Relaxed point defects in InSbSi2Te6 (R3)

Each is one defect in a periodic cell, named by the atoms that it adds and removes. Nearby atoms may have rearranged, and its site needn't be the most stable one. Unless it was free, the lattice is the bulk crystal's, which may come from another functional.

One Sb vacancy (In7Sb6Si14Te42), relaxed in r2SCAN+rVV10:
69
Lattice="3.5573 10.269 -7.238 -7.1146 8.2152 7.238 10.6719 2.0538 7.238" pbc="T T T"
In 3.561 10.247 -3.656
Te 2.317 4.112 -1.709
Te 2.386 8.25 -1.709
Te 5.881 10.273 -1.714
Te 2.402 12.264 -1.699
Te 9.56 12.253 -1.749
Te -1.126 14.305 -1.657
Te 11.943 12.257 1.623
Te 8.326 14.282 1.584
Te 4.715 16.398 1.637
Te -2.372 16.474 1.645
Te 1.097 2.062 1.681
Te 4.665 4.223 1.697
Te 1.189 6.186 1.689
Te 8.36 6.151 1.708
Te 4.697 8.178 1.682
Te 1.166 10.335 1.704
Te 8.297 10.292 1.672
Te -2.312 12.297 1.7
Te 4.823 12.302 1.708
Te 1.187 14.34 1.69
Te -2.466 8.14 1.764
Si 7.076 4.104 2.449
Si 10.694 10.227 2.442
Si 0.025 16.458 2.419
Si -0.067 4.156 2.478
Si -3.614 10.272 2.485
Si 3.562 10.266 2.485
Si 7.081 16.24 2.468
In 3.574 18.622 3.39
Sb 3.551 2.083 3.59
In 10.66 5.839 3.642
In 3.533 6.2 3.625
Sb -0.033 8.249 3.643
Sb 7.146 8.174 3.625
In -0.014 12.347 3.636
In 7.132 12.263 3.645
Sb -3.59 14.349 3.581
Sb 3.554 14.376 3.633
Sb 10.704 14.355 3.592
In -3.576 6.294 3.87
Si 0.055 16.476 4.735
Si -0.011 4.114 4.789
Si 7.147 4.12 4.774
Si 10.661 10.22 4.757
Si -3.537 10.265 4.804
Si 3.564 10.277 4.801
Si 7.169 16.231 4.763
Te 6.391 18.704 4.834
Te 2.392 4.146 5.54
Te 5.854 6.161 5.533
Te 9.546 8.088 5.505
Te -1.103 14.392 5.539
Te 2.48 16.567 5.466
Te 9.483 4.039 5.586
Te -1.194 6.169 5.642
Te 2.408 8.186 5.587
Te 5.945 10.288 5.599
Te -1.137 10.378 5.562
Te 2.319 12.33 5.567
Te 9.429 12.268 5.554
Te -4.71 8.271 5.694
Te 5.917 14.286 5.661
Te -2.33 8.246 8.835
Te 1.136 10.332 8.799
Te 4.707 12.232 8.946
Te 4.712 16.328 8.925
Te 8.172 6.302 9.027
Te 4.294 8.451 9.664
